Relaxed structures from a DFT study of Y in place of Hf paired with a vacancy of O at the 180° domain wall on (110) in polar orthorhombic (Pca21) HfO2

They can include metastable forms and reference structures, such as a clean host or a free molecule. Learned potentials proposed many of the starting structures, and made any amorphous part.

The defect with the wall at one place (Hf71O143Y, charge +1), relaxed in r2SCAN+rVV10:
215
Lattice="10.0866 0 0 5.0433 7.2485 0 -0.0003 -2.2164 32.4521" pbc="T T T"
O 2.206 1.996 0.07
O 7.249 1.997 0.068
Hf 7.637 3.909 0.73
Hf 12.682 3.91 0.729
Hf 2.387 0.131 0.85
Hf 7.431 0.132 0.849
O 4.548 2.904 1.034
O 9.59 2.902 1.037
O 6.281 5.58 1.024
O 11.324 5.581 1.024
O 8.798 5.631 1.12
O 13.842 5.632 1.118
O 3.715 0.575 2.448
O 8.758 0.575 2.448
O 6.956 3.269 2.524
O 11.999 3.27 2.523
O 1.199 0.597 2.624
O 6.242 0.597 2.624
Hf 5.004 6.058 2.753
Hf 10.048 6.058 2.754
Hf 5.026 2.296 2.903
Hf 10.069 2.295 2.905
O 4.394 4.233 3.419
O 9.438 4.233 3.42
O 6.894 5.733 3.765
O 11.938 5.733 3.765
Hf 2.496 0.443 4.314
Hf 7.539 0.443 4.314
Hf 7.551 3.936 4.439
Hf 12.594 3.936 4.438
O 3.76 2.105 4.625
O 8.803 2.105 4.626
O 6.283 2.218 4.699
O 11.327 2.218 4.699
O 9.381 6.655 4.653
O 14.425 6.655 4.653
O 1.812 -0.14 6.146
O 6.855 -0.139 6.146
O 3.759 4.298 6.101
O 8.802 4.298 6.102
O 6.278 4.411 6.175
O 11.322 4.411 6.174
Hf 5.026 2.579 6.363
Hf 10.069 2.579 6.363
Hf 5.012 6.072 6.489
Hf 10.055 6.072 6.49
O 4.365 0.782 7.034
O 9.409 0.782 7.035
O 6.909 2.283 7.38
O 11.953 2.282 7.378
Hf 7.539 4.219 7.899
Hf 12.582 4.219 7.897
Hf 2.472 0.457 8.049
Hf 7.514 0.457 8.049
O 8.753 5.919 8.177
O 13.795 5.92 8.175
O 4.423 3.245 8.275
O 9.467 3.246 8.276
O 6.225 5.942 8.352
O 11.268 5.941 8.352
O 1.216 0.887 9.679
O 6.258 0.886 9.68
O 3.742 0.935 9.776
O 8.785 0.936 9.776
O 7.051 3.613 9.765
O 12.094 3.61 9.761
Hf 9.937 6.385 9.953
Hf 14.978 6.386 9.95
Hf 5.096 2.607 10.075
Hf 10.139 2.607 10.074
O 4.704 4.521 10.727
O 9.753 4.521 10.732
O 7.879 6.115 10.864
O 12.917 6.116 10.862
Hf 2.45 0.781 11.497
Hf 7.491 0.783 11.498
Hf 7.696 4.25 11.622
Hf 12.737 4.25 11.617
O 0.491 -0.225 11.824
O 5.53 -0.222 11.83
O 3.804 2.45 11.813
O 8.848 2.452 11.816
O 6.332 2.5 11.913
O 11.376 2.5 11.913
O 6.363 4.694 13.235
O 11.402 4.701 13.234
O 3.114 0.136 13.317
O 8.159 0.143 13.314
O 8.879 4.72 13.421
O 13.921 4.718 13.407
Hf 5.071 2.933 13.523
Hf 10.117 2.936 13.52
Hf 5.04 -0.824 13.681
Hf 10.088 -0.83 13.674
O 5.673 1.11 14.22
O 10.717 1.107 14.214
O 3.18 2.603 14.558
O 8.229 2.61 14.57
Hf 7.568 4.569 15.088
Hf 12.616 4.571 15.073
Hf 2.509 0.814 15.209
Hf 7.565 0.816 15.211
O 1.259 -1.028 15.415
O 6.308 -1.01 15.429
O 5.709 3.543 15.44
O 10.775 3.526 15.437
O 3.774 -0.9 15.515
O 8.826 -0.908 15.493
O 11.355 1.145 16.888
O 6.327 1.244 16.882
O 8.212 3.985 16.937
O 13.28 3.99 16.901
O 3.788 1.269 17.012
O 8.841 1.253 16.982
Hf 10.092 -0.556 17.134
Hf 5.064 -0.504 17.137
Hf 10.068 2.935 17.243
Hf 5.041 2.958 17.264
O 5.718 4.875 17.826
O 10.726 4.901 17.799
O 8.268 -0.861 18.228
O 3.274 -0.866 18.332
Hf 2.513 1.1 18.709
Hf 7.586 1.079 18.717
Hf 7.554 4.564 18.848
Hf 12.54 4.601 18.789
O 5.804 0.111 19.009
O 11.307 2.728 18.958
O 10.77 0.05 19.078
O 8.81 2.849 19.086
O 3.732 2.925 19.077
O 6.262 2.745 19.153
O 11.371 4.771 20.518
O 6.258 5.01 20.525
O 8.204 0.543 20.606
O 3.203 0.686 20.575
O 13.832 5.089 20.627
Hf 4.918 3.436 20.697
O 8.725 4.87 20.654
Y 4.954 -0.68 20.782
Hf 10.063 3.153 20.756
Hf 10.095 -0.492 20.901
O 10.754 1.399 21.474
O 8.267 2.829 21.903
O 3.239 2.937 21.878
Hf 7.553 4.786 22.386
Hf 12.546 4.849 22.386
Hf 2.538 1.084 22.5
O 1.272 -0.747 22.628
O 6.337 -0.55 22.559
Hf 7.753 1.043 22.638
O 5.772 3.555 22.594
O 10.755 3.82 22.706
O 8.886 -0.663 22.776
O 3.756 -0.643 22.765
O 6.353 1.438 24.132
O 11.384 1.44 24.163
O 3.82 1.537 24.241
O 8.288 4.247 24.188
O 13.334 4.271 24.168
O 8.897 1.523 24.308
Hf 5.061 -0.28 24.382
Hf 10.161 -0.302 24.443
Hf 5.074 3.198 24.534
Hf 10.134 3.227 24.555
O 5.797 5.123 24.959
O 10.844 5.181 24.985
O 3.236 -0.593 25.464
O 8.296 -0.59 25.462
Hf 7.591 1.344 26.025
Hf 2.567 1.35 25.994
Hf 7.612 4.843 26.118
Hf 12.656 4.854 26.11
O 6.339 3.026 26.246
O 5.755 0.313 26.315
O 10.83 0.283 26.34
O 11.39 3.038 26.256
O 3.829 3.135 26.337
O 8.869 3.14 26.36
O 6.331 5.194 27.745
O 11.377 5.208 27.746
O 3.255 0.789 27.816
O 8.295 0.776 27.821
O 8.859 5.324 27.843
O 13.903 5.322 27.838
Hf 5.066 3.484 28.038
Hf 10.116 3.489 28.044
Hf 5.084 -0.265 28.159
Hf 10.131 -0.274 28.175
O 5.751 1.696 28.677
O 10.784 1.694 28.682
O 8.233 3.191 29.038
O 13.271 3.194 29.031
Hf 7.597 5.125 29.576
Hf 12.638 5.13 29.575
Hf 2.581 1.368 29.731
Hf 7.625 1.368 29.739
O 1.346 -0.419 29.834
O 6.387 -0.415 29.831
O 5.666 4.157 29.933
O 10.713 4.161 29.936
O 3.871 -0.393 30.015
O 8.915 -0.395 30.02
O 3.835 1.803 31.339
O 8.879 1.802 31.344
O 6.351 1.851 31.437
O 11.395 1.85 31.437
O 8.08 4.526 31.427
O 13.122 4.526 31.426
Hf 5.198 0.051 31.631
Hf 10.243 0.052 31.636
Hf 4.993 3.52 31.753
Hf 10.037 3.519 31.755
O 0.336 -1.815 32.387
O 5.378 -1.814 32.387

The defect with the wall at one place (Hf71O143Y, charge +1), relaxed in r2SCAN+rVV10:
215
Lattice="10.0866 0 0 5.0433 7.2485 0 -0.0003 -2.2164 32.4521" pbc="T T T"
O 2.254 2.015 0.061
O 7.303 2.016 0.059
Hf 7.686 3.932 0.695
Hf 12.727 3.93 0.694
Hf 2.438 0.151 0.819
Hf 7.483 0.151 0.815
O 4.6 2.925 1.021
O 9.647 2.927 1.027
O 6.329 5.601 1.013
O 11.372 5.599 1.01
O 8.845 5.649 1.111
O 13.887 5.649 1.111
O 3.77 0.595 2.432
O 8.818 0.601 2.431
O 7.017 3.292 2.511
O 12.063 3.285 2.514
O 1.255 0.62 2.619
O 6.299 0.618 2.605
Hf 5.06 6.085 2.717
Hf 10.106 6.082 2.72
Hf 5.089 2.319 2.871
Hf 10.136 2.325 2.878
O 4.46 4.255 3.411
O 9.503 4.259 3.417
O 6.948 5.759 3.767
O 11.996 5.752 3.755
Hf 2.565 0.47 4.285
Hf 7.604 0.471 4.27
Hf 7.612 3.965 4.408
Hf 12.667 3.963 4.406
O 3.831 2.121 4.612
O 8.869 2.139 4.626
O 9.467 6.692 4.637
O 14.488 6.675 4.634
O 6.35 2.241 4.69
O 11.403 2.249 4.712
O 1.922 -0.115 6.134
O 6.94 -0.11 6.098
O 3.822 4.294 6.085
O 8.85 4.393 6.079
O 6.335 4.402 6.179
O 11.389 4.418 6.209
Hf 5.085 2.593 6.331
Hf 10.112 2.645 6.335
Hf 5.108 6.084 6.44
Hf 10.136 6.107 6.461
O 4.415 0.775 7.023
O 9.494 0.802 6.997
O 6.908 2.288 7.426
O 11.903 2.283 7.529
Hf 7.59 4.228 7.914
Hf 12.663 4.249 7.907
Hf 2.578 0.464 8.046
Hf 7.679 0.502 7.986
O 9.373 3.26 8.207
O 13.956 5.878 8.155
O 4.407 3.199 8.275
O 8.914 5.894 8.35
O 6.366 5.998 8.283
O 11.444 6.074 8.274
O 8.849 0.672 9.715
O 3.875 0.911 9.722
O 6.388 0.99 9.824
O 6.972 3.692 9.804
O 11.973 3.835 9.773
Hf 5.215 -0.663 9.894
O 1.408 0.771 9.851
Y 10.222 2.469 9.98
Hf 5.113 6.302 9.954
Hf 5.081 2.658 10.099
O 4.422 4.548 10.671
O 6.909 5.978 11.1
O 11.937 6.087 11.076
Hf 2.58 0.687 11.583
Hf 7.674 0.75 11.583
Hf 12.637 4.233 11.697
O 4.361 -0.544 11.791
O 3.817 2.402 11.825
O 8.839 2.599 11.756
Hf 7.424 4.192 11.835
O 9.465 -0.28 11.903
O 6.29 2.486 11.973
O 11.42 2.507 11.962
O 8.823 4.588 13.329
O 1.845 0.147 13.385
O 6.886 0.172 13.365
O 13.879 4.59 13.36
O 11.356 4.686 13.438
O 6.279 4.672 13.505
Hf 5.015 2.848 13.64
Hf 10.115 2.87 13.579
Hf 5.059 -0.901 13.731
Hf 10.085 -0.872 13.752
O 4.336 1.024 14.156
O 9.376 1.082 14.182
O 6.88 2.56 14.66
O 11.94 2.557 14.662
Hf 7.586 4.494 15.222
Hf 12.609 4.5 15.191
Hf 2.521 0.744 15.316
Hf 7.564 0.755 15.308
O 8.837 6.176 15.444
O 6.304 -0.964 15.534
O 4.346 3.433 15.537
O 9.421 3.462 15.512
O 13.873 6.187 15.453
O 1.264 -0.959 15.557
O 3.802 1.095 16.943
O 8.843 1.109 16.943
O 6.317 1.224 17.036
O 11.361 1.225 17.04
O 6.882 3.926 17.018
O 11.922 3.938 17.013
Hf 5.067 -0.615 17.235
Hf 10.103 -0.61 17.241
Hf 5.046 2.876 17.372
Hf 10.092 2.884 17.357
O 4.392 4.843 17.88
O 9.426 4.846 17.874
O 1.9 -0.908 18.235
O 6.949 -0.905 18.228
Hf 2.536 1.026 18.774
Hf 7.582 1.031 18.773
Hf 7.551 4.518 18.937
Hf 12.595 4.518 18.928
O 3.744 2.73 19.031
O 8.789 2.735 19.029
O 4.467 0.058 19.13
O 9.507 0.062 19.134
O 6.262 2.755 19.218
O 11.306 2.757 19.212
O 6.298 4.952 20.541
O 11.342 4.953 20.536
O 2.053 0.427 20.624
O 7.097 0.427 20.623
O 8.826 5.001 20.634
O 13.868 5 20.635
Hf 4.933 3.202 20.834
Hf 9.979 3.201 20.829
Hf 5.14 -0.579 20.951
Hf 10.182 -0.579 20.952
O 4.754 1.335 21.584
O 9.798 1.335 21.584
O 7.928 2.93 21.718
O 12.971 2.929 21.719
Hf 7.54 4.843 22.38
Hf 12.582 4.843 22.378
Hf 2.703 1.064 22.499
Hf 7.746 1.065 22.498
O 3.853 -0.735 22.674
O 8.896 -0.734 22.674
O 5.587 3.836 22.686
O 10.629 3.837 22.684
O 1.335 -0.684 22.769
O 6.378 -0.683 22.768
O 6.419 1.508 24.098
O 11.462 1.508 24.098
O 8.221 4.202 24.174
O 13.264 4.203 24.173
O 3.892 1.53 24.273
O 8.935 1.53 24.273
Hf 5.13 -0.257 24.402
Hf 10.173 -0.257 24.403
Hf 5.108 3.229 24.554
Hf 10.151 3.229 24.553
O 5.739 5.166 25.07
O 10.783 5.166 25.069
O 3.239 -0.582 25.414
O 8.282 -0.582 25.414
Hf 2.595 1.376 25.963
Hf 7.638 1.376 25.963
Hf 7.626 4.869 26.089
Hf 12.669 4.869 26.088
O 5.795 0.34 26.302
O 10.839 0.34 26.303
O 6.374 3.039 26.275
O 11.417 3.039 26.274
O 3.85 3.151 26.348
O 8.894 3.151 26.348
O 3.278 0.793 27.795
O 8.322 0.794 27.795
O 6.375 5.232 27.751
O 11.418 5.231 27.75
O 8.898 5.344 27.824
O 13.942 5.344 27.823
Hf 5.107 3.512 28.012
Hf 10.151 3.512 28.012
Hf 5.122 -0.243 28.138
Hf 10.165 -0.244 28.139
O 5.768 1.715 28.684
O 10.811 1.715 28.684
O 8.267 3.216 29.029
O 13.31 3.215 29.027
Hf 7.638 5.152 29.548
Hf 12.681 5.152 29.547
Hf 2.618 1.391 29.698
Hf 7.663 1.39 29.698
O 1.381 -0.396 29.826
O 6.425 -0.396 29.824
O 5.71 4.179 29.925
O 10.753 4.178 29.924
O 3.908 -0.374 30.002
O 8.951 -0.374 30.001
O 3.874 1.819 31.328
O 8.919 1.818 31.329
O 6.392 1.869 31.426
O 11.435 1.868 31.425
O 8.125 4.545 31.414
O 13.169 4.543 31.411
Hf 5.242 0.07 31.6
Hf 10.283 0.069 31.602
Hf 5.037 3.54 31.724
Hf 10.081 3.54 31.724
O 0.381 -1.795 32.381
O 5.429 -1.794 32.376

The defect with the wall at one place (Hf71O143Y, charge +1), relaxed in r2SCAN+rVV10:
215
Lattice="10.0866 0 0 5.0433 7.2485 0 -0.0003 -2.2164 32.4521" pbc="T T T"
O 2.198 2.001 0.068
O 7.241 2.001 0.069
Hf 7.629 3.915 0.719
Hf 12.672 3.915 0.719
Hf 2.378 0.135 0.842
Hf 7.422 0.135 0.841
O 4.54 2.908 1.033
O 9.583 2.908 1.032
O 6.271 5.585 1.022
O 11.315 5.585 1.022
O 8.789 5.635 1.118
O 13.832 5.635 1.118
O 3.705 0.58 2.447
O 8.749 0.58 2.446
O 6.949 3.274 2.521
O 11.993 3.274 2.521
O 1.189 0.602 2.623
O 6.233 0.602 2.622
Hf 4.996 6.064 2.744
Hf 10.039 6.064 2.744
Hf 5.019 2.301 2.896
Hf 10.062 2.302 2.895
O 4.389 4.238 3.421
O 9.432 4.239 3.421
O 6.886 5.739 3.765
O 11.929 5.739 3.764
Hf 2.488 0.449 4.305
Hf 7.531 0.449 4.304
Hf 7.544 3.942 4.429
Hf 12.588 3.942 4.429
O 3.754 2.11 4.623
O 8.797 2.11 4.622
O 6.277 2.223 4.697
O 11.321 2.223 4.698
O 9.373 6.66 4.651
O 14.416 6.659 4.651
O 1.806 -0.135 6.144
O 6.848 -0.135 6.142
O 3.75 4.301 6.101
O 8.793 4.304 6.1
O 6.27 4.416 6.172
O 11.313 4.415 6.173
Hf 5.019 2.584 6.354
Hf 10.061 2.585 6.353
Hf 5.005 6.078 6.481
Hf 10.047 6.078 6.48
O 4.359 0.788 7.035
O 9.402 0.788 7.032
O 6.902 2.289 7.376
O 11.943 2.288 7.38
Hf 7.531 4.224 7.891
Hf 12.575 4.225 7.89
Hf 2.465 0.463 8.041
Hf 7.508 0.463 8.036
O 8.746 5.925 8.174
O 13.79 5.924 8.172
O 9.457 3.249 8.273
O 4.417 3.251 8.276
O 11.264 5.946 8.349
O 6.22 5.946 8.351
O 1.21 0.887 9.68
O 6.251 0.896 9.673
O 3.736 0.944 9.774
O 8.78 0.939 9.766
O 7.042 3.616 9.761
O 12.087 3.609 9.761
Hf 9.931 6.393 9.94
Hf 14.971 6.389 9.943
Hf 5.088 2.615 10.07
Hf 10.134 2.61 10.065
O 4.697 4.527 10.736
O 9.747 4.528 10.722
O 7.871 6.124 10.862
O 12.906 6.118 10.853
Hf 2.444 0.787 11.492
Hf 7.487 0.79 11.478
Hf 7.697 4.26 11.61
Hf 12.728 4.253 11.607
O 0.463 -0.207 11.826
O 5.52 -0.21 11.82
O 3.796 2.455 11.824
O 8.847 2.452 11.808
O 6.335 2.516 11.923
O 11.37 2.491 11.917
O 11.4 4.68 13.219
O 6.374 4.764 13.215
O 3.082 0.143 13.328
O 8.141 0.141 13.291
O 8.883 4.701 13.403
O 13.914 4.713 13.425
Hf 10.112 2.926 13.517
Hf 5.082 2.97 13.514
Hf 5.022 -0.84 13.656
Hf 10.079 -0.826 13.67
O 5.642 1.116 14.22
O 10.714 1.086 14.244
O 8.246 2.6 14.579
O 3.243 2.595 14.68
Hf 7.589 4.554 15.096
Hf 12.601 4.575 15.086
Hf 2.5 0.786 15.229
Hf 7.492 0.82 15.17
O 10.769 3.53 15.439
O 5.799 3.591 15.364
O 11.308 6.191 15.373
O 3.764 -0.927 15.476
O 8.776 -0.856 15.466
O 1.221 -1.045 15.567
O 6.33 1.003 16.905
O 11.304 1.245 16.91
O 13.282 4.146 16.949
O 3.685 1.1 17.032
O 8.789 1.318 17.003
O 8.203 4.01 16.979
Hf 5.023 -0.617 17.141
Hf 9.965 -0.334 17.081
Y 4.96 2.797 17.156
Hf 10.099 2.983 17.279
O 10.749 4.869 17.856
O 3.223 -0.944 18.283
O 8.285 -0.84 18.257
Hf 2.515 1.015 18.765
Hf 7.506 1.077 18.765
O 6.341 2.923 18.936
Hf 12.626 4.558 18.878
O 10.817 -0.209 18.977
O 11.363 2.728 19.009
Hf 7.757 4.518 19.015
O 5.716 0.044 19.088
O 3.762 2.835 19.14
O 8.892 2.811 19.15
O 8.295 0.497 20.549
O 6.353 4.914 20.502
O 11.385 4.915 20.538
O 3.249 0.474 20.569
O 13.91 5.011 20.622
O 8.899 4.997 20.688
Hf 5.067 3.195 20.759
Hf 10.166 3.172 20.82
Hf 10.119 -0.573 20.912
Hf 5.094 -0.545 20.935
O 10.848 1.349 21.341
O 5.809 1.407 21.364
O 3.248 2.877 21.847
O 8.307 2.88 21.844
Hf 7.592 4.82 22.4
Hf 12.656 4.826 22.37
Hf 2.572 1.073 22.502
Hf 7.616 1.083 22.494
O 1.301 -0.746 22.623
O 6.352 -0.735 22.634
O 3.832 -0.624 22.744
O 8.878 -0.629 22.722
O 10.84 3.75 22.713
O 5.763 3.78 22.686
O 6.34 1.432 24.134
O 11.381 1.417 24.135
O 8.863 1.542 24.249
O 8.3 4.263 24.183
O 13.346 4.275 24.177
O 3.818 1.543 24.254
Hf 5.085 -0.286 24.424
Hf 10.122 -0.292 24.417
Hf 5.085 3.213 24.536
Hf 10.133 3.205 24.552
O 5.78 5.161 25.022
O 10.813 5.158 25.029
O 8.278 -0.587 25.448
O 3.239 -0.59 25.455
Hf 2.562 1.351 25.985
Hf 7.603 1.356 25.984
Hf 7.606 4.853 26.118
Hf 12.649 4.854 26.11
O 6.344 3.032 26.247
O 11.39 3.028 26.25
O 5.764 0.316 26.328
O 10.805 0.313 26.326
O 3.823 3.139 26.347
O 8.867 3.137 26.353
O 3.245 0.786 27.811
O 8.287 0.786 27.81
O 6.332 5.206 27.752
O 11.376 5.206 27.752
O 8.857 5.329 27.84
O 13.9 5.33 27.835
Hf 5.064 3.492 28.03
Hf 10.109 3.493 28.035
Hf 5.081 -0.261 28.16
Hf 10.123 -0.26 28.159
O 5.735 1.703 28.684
O 10.779 1.703 28.684
O 8.226 3.2 29.035
O 13.269 3.2 29.032
Hf 7.59 5.135 29.571
Hf 12.635 5.135 29.569
Hf 2.575 1.374 29.723
Hf 7.618 1.374 29.722
O 1.337 -0.411 29.831
O 6.381 -0.411 29.831
O 5.66 4.165 29.933
O 10.705 4.165 29.935
O 3.863 -0.388 30.015
O 8.906 -0.388 30.014
O 3.826 1.806 31.339
O 8.869 1.806 31.339
O 6.343 1.855 31.434
O 11.386 1.855 31.434
O 8.071 4.53 31.426
O 13.115 4.53 31.424
Hf 5.191 0.057 31.625
Hf 10.234 0.057 31.625
Hf 4.985 3.525 31.745
Hf 10.028 3.524 31.746
O 0.328 -1.81 32.386
O 5.371 -1.81 32.387

The defect with the wall at one place (Hf71O143Y, charge +1), relaxed in r2SCAN+rVV10:
215
Lattice="10.0866 0 0 5.0433 7.2485 0 -0.0003 -2.2164 32.4521" pbc="T T T"
O 2.199 2.002 0.07
O 7.242 2.002 0.07
Hf 7.63 3.915 0.722
Hf 12.673 3.915 0.722
Hf 2.38 0.136 0.842
Hf 7.423 0.136 0.841
O 4.542 2.909 1.034
O 9.585 2.909 1.034
O 6.273 5.585 1.023
O 11.316 5.585 1.023
O 8.79 5.635 1.118
O 13.833 5.635 1.117
O 3.708 0.58 2.443
O 8.751 0.58 2.443
O 6.949 3.274 2.525
O 11.993 3.273 2.525
O 1.19 0.601 2.626
O 6.233 0.601 2.625
Hf 4.995 6.063 2.744
Hf 10.038 6.063 2.745
Hf 5.019 2.302 2.897
Hf 10.063 2.302 2.897
O 4.383 4.237 3.423
O 9.427 4.237 3.423
O 6.878 5.733 3.77
O 11.921 5.733 3.77
Hf 2.488 0.448 4.306
Hf 7.531 0.449 4.305
Hf 7.543 3.942 4.435
Hf 12.587 3.943 4.435
O 3.752 2.11 4.623
O 8.795 2.11 4.622
O 9.368 6.652 4.648
O 14.411 6.652 4.646
O 6.274 2.231 4.704
O 11.317 2.231 4.705
O 1.805 -0.127 6.129
O 6.847 -0.128 6.128
O 3.744 4.298 6.113
O 8.788 4.299 6.113
O 6.267 4.406 6.205
O 11.31 4.406 6.206
Hf 5.007 2.581 6.357
Hf 10.05 2.581 6.357
Hf 5.005 6.079 6.48
Hf 10.047 6.079 6.482
O 4.334 0.775 7.009
O 9.376 0.775 7.006
O 6.853 2.278 7.415
O 11.894 2.278 7.418
Hf 7.523 4.222 7.92
Hf 12.567 4.222 7.922
Hf 2.483 0.473 8.045
Hf 7.526 0.47 8.039
O 8.788 5.894 8.214
O 13.832 5.893 8.21
O 4.319 3.177 8.289
O 9.361 3.175 8.29
O 6.265 6.002 8.306
O 11.308 6.001 8.309
O 3.734 0.825 9.723
O 8.78 0.815 9.718
O 1.214 0.942 9.797
O 6.255 0.944 9.792
O 6.834 3.648 9.766
O 11.881 3.64 9.77
Hf 5.013 6.357 9.961
Hf 10.05 6.361 9.964
Hf 4.992 2.608 10.102
Hf 10.042 2.602 10.097
O 4.343 4.572 10.65
O 9.396 4.569 10.652
O 6.899 6.072 10.985
O 11.93 6.064 10.991
Hf 2.478 0.748 11.518
Hf 7.518 0.752 11.496
Hf 7.506 4.244 11.648
Hf 12.539 4.237 11.655
O 8.741 2.446 11.792
O 3.697 2.453 11.803
O 4.398 -0.219 11.9
O 9.455 -0.223 11.902
O 6.22 2.475 11.976
O 11.259 2.458 11.986
O 6.257 4.704 13.261
O 11.277 4.652 13.287
O 1.988 0.123 13.408
O 7.021 0.115 13.357
O 8.77 4.695 13.391
O 13.809 4.716 13.383
Hf 4.9 2.936 13.564
Hf 9.914 2.907 13.559
Hf 5.065 -0.879 13.683
Hf 10.114 -0.868 13.679
O 9.731 1.045 14.385
O 4.752 1.072 14.4
O 2.839 2.634 14.516
O 7.822 2.636 14.489
Hf 7.47 4.551 15.12
Hf 12.516 4.557 15.104
Hf 2.632 0.772 15.25
Hf 7.607 0.761 15.192
O 3.773 -1.025 15.414
O 8.797 -0.999 15.421
O 10.521 3.573 15.44
O 5.511 3.723 15.387
O 6.282 -1.028 15.511
O 1.263 -0.981 15.653
O 11.359 1.301 16.843
O 6.379 1.072 16.865
O 8.824 1.317 17.024
O 8.055 3.957 16.994
O 13.094 3.978 16.953
Hf 5.044 -0.594 17.143
Hf 10.009 -0.308 17.055
O 3.747 1.102 17.064
Y 4.997 2.821 17.221
Hf 10.1 2.987 17.302
O 10.66 4.87 17.917
O 8.306 -0.884 18.201
O 3.202 -0.938 18.259
Hf 2.527 1.032 18.764
Hf 7.534 1.084 18.753
Hf 12.605 4.558 18.874
O 10.806 -0.158 18.953
O 11.365 2.716 19.037
O 6.357 2.893 19.008
Hf 7.76 4.525 19.012
O 5.744 0.051 19.068
O 8.896 2.812 19.15
O 3.77 2.858 19.156
O 8.289 0.49 20.535
O 6.35 4.942 20.485
O 11.386 4.92 20.544
O 3.254 0.48 20.558
O 13.909 5.018 20.628
O 8.903 5.004 20.69
Hf 5.073 3.204 20.774
Hf 10.167 3.175 20.824
Hf 10.121 -0.566 20.905
Hf 5.102 -0.538 20.929
O 5.794 1.402 21.383
O 10.841 1.351 21.353
O 8.3 2.882 21.837
O 3.247 2.88 21.852
Hf 7.6 4.829 22.399
Hf 12.66 4.832 22.37
Hf 2.575 1.077 22.502
Hf 7.615 1.087 22.493
O 1.305 -0.744 22.621
O 6.356 -0.734 22.633
O 3.838 -0.617 22.738
O 8.883 -0.619 22.715
O 5.772 3.791 22.687
O 10.841 3.753 22.715
O 6.345 1.436 24.134
O 11.386 1.42 24.135
O 8.866 1.547 24.247
O 8.306 4.27 24.18
O 13.354 4.283 24.178
O 3.822 1.547 24.254
Hf 5.089 -0.282 24.422
Hf 10.126 -0.288 24.415
Hf 5.088 3.218 24.537
Hf 10.137 3.209 24.552
O 5.784 5.165 25.022
O 10.817 5.163 25.029
O 8.282 -0.582 25.445
O 3.243 -0.587 25.452
Hf 2.566 1.354 25.985
Hf 7.607 1.36 25.983
Hf 7.609 4.858 26.117
Hf 12.652 4.858 26.11
O 6.348 3.036 26.246
O 11.394 3.032 26.249
O 5.768 0.32 26.327
O 10.808 0.316 26.324
O 3.827 3.143 26.346
O 8.87 3.141 26.351
O 3.248 0.789 27.81
O 8.29 0.789 27.809
O 6.335 5.209 27.752
O 11.379 5.209 27.752
O 8.859 5.332 27.84
O 13.903 5.333 27.835
Hf 5.068 3.495 28.031
Hf 10.112 3.496 28.036
Hf 5.084 -0.258 28.16
Hf 10.126 -0.257 28.158
O 5.739 1.706 28.683
O 10.782 1.705 28.683
O 8.23 3.203 29.035
O 13.272 3.202 29.033
Hf 7.593 5.138 29.572
Hf 12.638 5.138 29.569
Hf 2.578 1.377 29.723
Hf 7.621 1.377 29.723
O 1.339 -0.408 29.831
O 6.383 -0.409 29.831
O 5.663 4.167 29.933
O 10.708 4.167 29.935
O 3.866 -0.386 30.014
O 8.909 -0.386 30.013
O 3.828 1.807 31.34
O 8.871 1.807 31.34
O 6.345 1.856 31.435
O 11.388 1.856 31.435
O 8.074 4.532 31.426
O 13.118 4.533 31.425
Hf 5.193 0.058 31.626
Hf 10.236 0.058 31.625
Hf 4.987 3.526 31.745
Hf 10.03 3.525 31.746
O 0.33 -1.809 32.386
O 5.373 -1.809 32.386
